Relaxed structures from a DFT study of the etch step (*Si)SiH3 + H(g) → *Si• + SiH4(g) (H• breaking the last Si-Si back bond; once the site has reacted with 2 H2) on Si0.5Ge0.5(100)-(2×1), with one H on each dimer atom

They can include metastable forms and reference structures, such as a clean host or a free molecule. Learned potentials proposed many of the starting structures, and made any amorphous part.

A slab (Ge28H26Si28), relaxed in r2SCAN+rVV10 with the first 32 atoms held:
82
Lattice="11.0667 0 0 0 11.0667 0 0 0 22.5" pbc="T T F"
H 3.598 0.842 6.015
H 9.121 0.841 6.005
H 4.704 1.916 6.021
H 10.257 1.954 6.036
H 0.807 3.582 6.037
H 6.372 3.599 6.016
H 1.93 4.685 6.029
H 7.483 4.721 6.046
H 9.133 6.326 6.044
H 3.584 6.371 6
H 4.724 7.489 6.036
H 10.237 7.505 6.044
H 0.831 9.102 6.049
H 6.342 9.119 6.042
H 1.928 10.234 6.016
H 7.467 10.225 6.018
Ge 2.767 0 6.959
Ge 8.3 0 6.959
Si 0 2.767 6.959
Ge 5.533 2.767 6.959
Ge 2.767 5.533 6.959
Si 8.3 5.533 6.959
Si 0 8.3 6.959
Si 5.533 8.3 6.959
Si 1.383 1.383 8.343
Ge 6.917 1.383 8.343
Si 4.15 4.15 8.343
Ge 9.683 4.15 8.343
Si 1.383 6.917 8.343
Si 6.917 6.917 8.343
Ge 4.15 9.683 8.343
Ge 9.683 9.683 8.343
Si 2.743 2.8 9.675
Si 0.033 5.518 9.704
Ge 5.529 5.538 9.722
Ge 2.753 8.279 9.739
Si 8.266 8.283 9.688
Si 5.543 11.064 9.713
Ge 11.064 0.047 9.758
Ge 8.335 2.738 9.788
Ge 4.148 1.411 11.03
Ge 9.64 6.873 11.033
Si 1.368 4.126 11.094
Si 6.934 4.166 11.054
Si 1.396 9.704 11.052
Ge 6.906 9.665 11.121
Si 9.716 1.396 11.231
Ge 4.157 6.923 11.223
Ge 5.581 2.82 12.431
Si 8.235 5.503 12.424
Ge 11.052 8.324 12.36
Si 2.771 11.064 12.354
Si 0.062 2.775 12.549
Ge 2.701 5.48 12.583
Si 5.545 8.34 12.605
Ge 8.328 11.026 12.598
Si 1.46 1.293 13.816
Si 6.954 6.885 13.848
Si 4.082 9.781 13.829
Ge 6.857 1.393 13.935
Ge 9.667 4.208 13.859
Ge 1.283 6.982 13.916
Si 9.778 9.608 13.902
Ge 4.19 4.107 13.951
Si 4.993 0.458 15.112
Ge 3.256 2.185 15.146
Si 10.522 6.051 15.133
Ge 8.795 7.788 15.118
Ge 2.264 8.874 15.107
Si 0.512 10.59 15.058
Si 5.479 5.67 15.221
Ge 8.421 2.673 15.278
H 4.525 6.651 15.818
H 9.441 1.675 15.85
H 6.188 5.004 16.346
H 5.334 0.041 16.504
H 7.775 3.385 16.468
H 10.864 5.667 16.534
H 0.182 10.986 16.458
H 2.827 2.514 16.584
H 8.385 8.163 16.551
H 2.657 8.541 16.555

A slab (Ge28H28Si28), relaxed in r2SCAN+rVV10 with the first 32 atoms held:
84
Lattice="11.0667 0 0 0 11.0667 0 0 0 22.5" pbc="T T F"
H 3.598 0.842 6.015
H 9.121 0.841 6.005
H 4.704 1.916 6.021
H 10.257 1.954 6.036
H 0.807 3.582 6.037
H 6.372 3.599 6.016
H 1.93 4.685 6.029
H 7.483 4.721 6.046
H 9.133 6.326 6.044
H 3.584 6.371 6
H 4.724 7.489 6.036
H 10.237 7.505 6.044
H 0.831 9.102 6.049
H 6.342 9.119 6.042
H 1.928 10.234 6.016
H 7.467 10.225 6.018
Ge 2.767 0 6.959
Ge 8.3 0 6.959
Si 0 2.767 6.959
Ge 5.533 2.767 6.959
Ge 2.767 5.533 6.959
Si 8.3 5.533 6.959
Si 0 8.3 6.959
Si 5.533 8.3 6.959
Si 1.383 1.383 8.343
Ge 6.917 1.383 8.343
Si 4.15 4.15 8.343
Ge 9.683 4.15 8.343
Si 1.383 6.917 8.343
Si 6.917 6.917 8.343
Ge 4.15 9.683 8.343
Ge 9.683 9.683 8.343
Si 2.734 2.808 9.673
Si 0.02 5.523 9.722
Ge 5.533 5.535 9.723
Ge 2.763 8.272 9.739
Si 8.267 8.282 9.693
Si 5.545 11.056 9.692
Ge 11.063 0.047 9.757
Ge 8.334 2.748 9.79
Ge 4.127 1.375 10.984
Si 1.394 9.691 11.038
Si 1.377 4.144 11.112
Si 6.924 4.16 11.069
Ge 9.601 6.861 11.068
Ge 6.917 9.686 11.109
Si 9.722 1.409 11.226
Ge 4.187 6.933 11.23
Ge 11.064 8.309 12.349
Si 2.759 11.057 12.34
Ge 5.573 2.742 12.366
Si 8.178 5.497 12.496
Si 0.057 2.788 12.556
Ge 2.736 5.497 12.601
Si 5.567 8.374 12.598
Ge 8.345 11.036 12.595
Si 1.455 1.294 13.801
Si 4.08 9.786 13.815
Ge 6.854 1.383 13.925
Ge 4.161 3.973 13.868
Ge 9.659 4.209 13.882
Ge 1.303 6.99 13.923
Si 6.97 6.99 13.918
Si 9.826 9.636 13.873
H 5.189 4.705 14.743
Si 4.997 0.44 15.111
Ge 3.244 2.138 15.143
Si 10.542 6.062 15.131
Ge 8.877 7.846 15.1
Ge 2.264 8.897 15.109
Si 0.518 10.616 15.05
Ge 8.275 2.797 15.296
H 4.156 6.601 15.552
Si 5.609 6.739 15.823
H 9.168 1.905 16.17
H 7.444 3.678 16.235
H 0.16 11.022 16.441
H 5.34 0.013 16.498
H 10.876 5.692 16.538
H 5.79 8.074 16.467
H 8.48 8.221 16.538
H 2.823 2.528 16.567
H 2.658 8.581 16.56
H 6.054 5.698 16.784

A slab (Ge28H28Si28), relaxed in r2SCAN+rVV10 with the first 32 atoms held:
84
Lattice="11.0667 0 0 0 11.0667 0 0 0 25" pbc="T T F"
H 3.598 0.842 6.015
H 9.121 0.841 6.005
H 4.704 1.916 6.021
H 10.257 1.954 6.036
H 0.807 3.582 6.037
H 6.372 3.599 6.016
H 1.93 4.685 6.029
H 7.483 4.721 6.046
H 9.133 6.326 6.044
H 3.584 6.371 6
H 4.724 7.489 6.036
H 10.237 7.505 6.044
H 0.831 9.102 6.049
H 6.342 9.119 6.042
H 1.928 10.234 6.016
H 7.467 10.225 6.018
Ge 2.767 0 6.959
Ge 8.3 0 6.959
Si 0 2.767 6.959
Ge 5.533 2.767 6.959
Ge 2.767 5.533 6.959
Si 8.3 5.533 6.959
Si 0 8.3 6.959
Si 5.533 8.3 6.959
Si 1.383 1.383 8.343
Ge 6.917 1.383 8.343
Si 4.15 4.15 8.343
Ge 9.683 4.15 8.343
Si 1.383 6.917 8.343
Si 6.917 6.917 8.343
Ge 4.15 9.683 8.343
Ge 9.683 9.683 8.343
Si 2.733 2.808 9.673
Si 0.021 5.523 9.722
Ge 5.533 5.535 9.723
Ge 2.763 8.271 9.739
Si 8.268 8.281 9.693
Si 5.546 11.055 9.692
Ge 11.063 0.047 9.757
Ge 8.335 2.747 9.79
Ge 4.127 1.374 10.983
Si 1.393 9.691 11.038
Si 1.377 4.143 11.112
Si 6.924 4.16 11.069
Ge 9.601 6.86 11.069
Ge 6.917 9.686 11.109
Si 9.722 1.408 11.227
Ge 4.186 6.932 11.23
Ge 11.063 8.308 12.35
Si 2.758 11.056 12.341
Ge 5.573 2.74 12.365
Si 8.178 5.496 12.496
Si 0.056 2.788 12.556
Ge 2.736 5.497 12.602
Si 5.568 8.374 12.598
Ge 8.345 11.036 12.596
Si 1.454 1.293 13.802
Si 4.079 9.786 13.816
Ge 6.853 1.383 13.925
Ge 4.161 3.971 13.868
Ge 9.658 4.209 13.883
Ge 1.302 6.988 13.924
Si 6.97 6.989 13.918
Si 9.826 9.635 13.874
H 5.192 4.701 14.742
Si 4.996 0.439 15.111
Ge 3.243 2.137 15.144
Si 10.542 6.06 15.132
Ge 8.877 7.844 15.102
Ge 2.264 8.895 15.109
Si 0.519 10.614 15.051
Ge 8.276 2.794 15.296
H 4.157 6.595 15.55
Si 5.61 6.739 15.822
H 9.171 1.899 16.165
H 7.447 3.672 16.24
H 0.161 11.021 16.441
H 5.341 0.012 16.499
H 10.876 5.688 16.538
H 5.786 8.079 16.458
H 8.479 8.219 16.539
H 2.822 2.529 16.566
H 2.659 8.579 16.559
H 6.057 5.705 16.79

A slab (Ge28H29Si28, net moment 1 μB), relaxed in r2SCAN+rVV10 with the first 32 atoms held:
85
Lattice="11.0667 0 0 0 11.0667 0 0 0 25" pbc="T T F"
H 3.598 0.842 6.015
H 9.121 0.841 6.005
H 4.704 1.916 6.021
H 10.257 1.954 6.036
H 0.807 3.582 6.037
H 6.372 3.599 6.016
H 1.93 4.685 6.029
H 7.483 4.721 6.046
H 9.133 6.326 6.044
H 3.584 6.371 6
H 4.724 7.489 6.036
H 10.237 7.505 6.044
H 0.831 9.102 6.049
H 6.342 9.119 6.042
H 1.928 10.234 6.016
H 7.467 10.225 6.018
Ge 2.767 0 6.959
Ge 8.3 0 6.959
Si 0 2.767 6.959
Ge 5.533 2.767 6.959
Ge 2.767 5.533 6.959
Si 8.3 5.533 6.959
Si 0 8.3 6.959
Si 5.533 8.3 6.959
Si 1.383 1.383 8.343
Ge 6.917 1.383 8.343
Si 4.15 4.15 8.343
Ge 9.683 4.15 8.343
Si 1.383 6.917 8.343
Si 6.917 6.917 8.343
Ge 4.15 9.683 8.343
Ge 9.683 9.683 8.343
Si 2.734 2.806 9.672
Si 0.02 5.525 9.722
Ge 5.534 5.535 9.722
Ge 2.764 8.271 9.74
Si 8.267 8.282 9.691
Si 5.544 11.057 9.693
Ge 11.065 0.046 9.758
Ge 8.337 2.746 9.791
Ge 4.124 1.374 10.988
Si 1.397 9.69 11.041
Si 1.376 4.142 11.108
Si 6.924 4.16 11.068
Ge 9.6 6.861 11.072
Ge 6.917 9.687 11.106
Si 9.723 1.406 11.229
Ge 4.186 6.93 11.229
Ge 5.573 2.742 12.366
Ge 11.063 8.317 12.357
Si 2.753 11.052 12.351
Si 8.175 5.496 12.496
Si 0.058 2.791 12.555
Ge 2.737 5.491 12.596
Si 5.57 8.373 12.593
Ge 8.341 11.035 12.595
Si 1.451 1.297 13.806
Si 4.084 9.777 13.813
Ge 6.852 1.383 13.925
Ge 4.161 3.971 13.87
Ge 9.657 4.208 13.88
Ge 1.31 6.979 13.921
Si 6.968 6.989 13.918
Si 9.819 9.642 13.881
H 5.183 4.71 14.744
Si 4.997 0.435 15.107
Ge 3.245 2.135 15.144
Si 10.543 6.058 15.127
Ge 8.878 7.842 15.101
Ge 2.264 8.891 15.108
Si 0.512 10.623 15.055
Ge 8.277 2.793 15.292
H 4.152 6.619 15.556
Si 5.608 6.755 15.826
H 9.174 1.897 16.158
H 7.448 3.671 16.237
H 0.157 11.029 16.445
H 5.344 0.012 16.495
H 10.88 5.684 16.531
H 5.792 8.097 16.456
H 8.482 8.209 16.54
H 2.826 2.525 16.567
H 6.049 5.721 16.797
H 3.063 7.428 18.06
H 3.253 7.232 18.751

A slab (Ge28H25Si27, net moment 1 μB), relaxed in r2SCAN+rVV10 with the first 32 atoms held:
80
Lattice="11.0667 0 0 0 11.0667 0 0 0 25" pbc="T T F"
H 3.598 0.842 6.015
H 9.121 0.841 6.005
H 4.704 1.916 6.021
H 10.257 1.954 6.036
H 0.807 3.582 6.037
H 6.372 3.599 6.016
H 1.93 4.685 6.029
H 7.483 4.721 6.046
H 9.133 6.326 6.044
H 3.584 6.371 6
H 4.724 7.489 6.036
H 10.237 7.505 6.044
H 0.831 9.102 6.049
H 6.342 9.119 6.042
H 1.928 10.234 6.016
H 7.467 10.225 6.018
Ge 2.767 0 6.959
Ge 8.3 0 6.959
Si 0 2.767 6.959
Ge 5.533 2.767 6.959
Ge 2.767 5.533 6.959
Si 8.3 5.533 6.959
Si 0 8.3 6.959
Si 5.533 8.3 6.959
Si 1.383 1.383 8.343
Ge 6.917 1.383 8.343
Si 4.15 4.15 8.343
Ge 9.683 4.15 8.343
Si 1.383 6.917 8.343
Si 6.917 6.917 8.343
Ge 4.15 9.683 8.343
Ge 9.683 9.683 8.343
Si 2.74 2.801 9.677
Si 0.042 5.513 9.7
Ge 5.529 5.537 9.722
Ge 2.754 8.277 9.741
Si 8.262 8.287 9.69
Si 5.543 11.063 9.713
Ge 11.062 0.047 9.759
Ge 8.333 2.74 9.789
Ge 4.145 1.41 11.024
Ge 9.65 6.875 11.015
Si 1.368 4.125 11.105
Si 6.934 4.168 11.057
Si 1.395 9.703 11.05
Ge 6.903 9.664 11.134
Si 9.713 1.394 11.231
Ge 4.158 6.918 11.225
Ge 5.576 2.815 12.424
Si 8.241 5.516 12.411
Ge 11.047 8.323 12.356
Si 2.77 11.061 12.351
Si 0.054 2.771 12.557
Ge 2.7 5.487 12.592
Si 5.536 8.326 12.622
Ge 8.327 11.03 12.61
Si 1.454 1.283 13.812
Si 7.007 6.918 13.816
Si 4.076 9.779 13.83
Ge 6.849 1.398 13.937
Ge 4.152 4.066 13.936
Ge 9.658 4.214 13.853
Ge 1.277 6.986 13.916
Si 9.779 9.606 13.902
H 5.027 4.966 14.836
Si 4.988 0.451 15.113
Si 10.524 6.047 15.135
Ge 8.805 7.785 15.131
Ge 2.26 8.873 15.111
Si 0.506 10.59 15.06
Ge 3.24 2.162 15.15
Ge 8.256 2.841 15.287
H 9.145 1.992 16.207
H 7.402 3.752 16.179
H 5.334 0.032 16.503
H 10.873 5.655 16.531
H 0.166 10.999 16.454
H 2.809 2.501 16.584
H 8.398 8.179 16.558
H 2.658 8.534 16.557
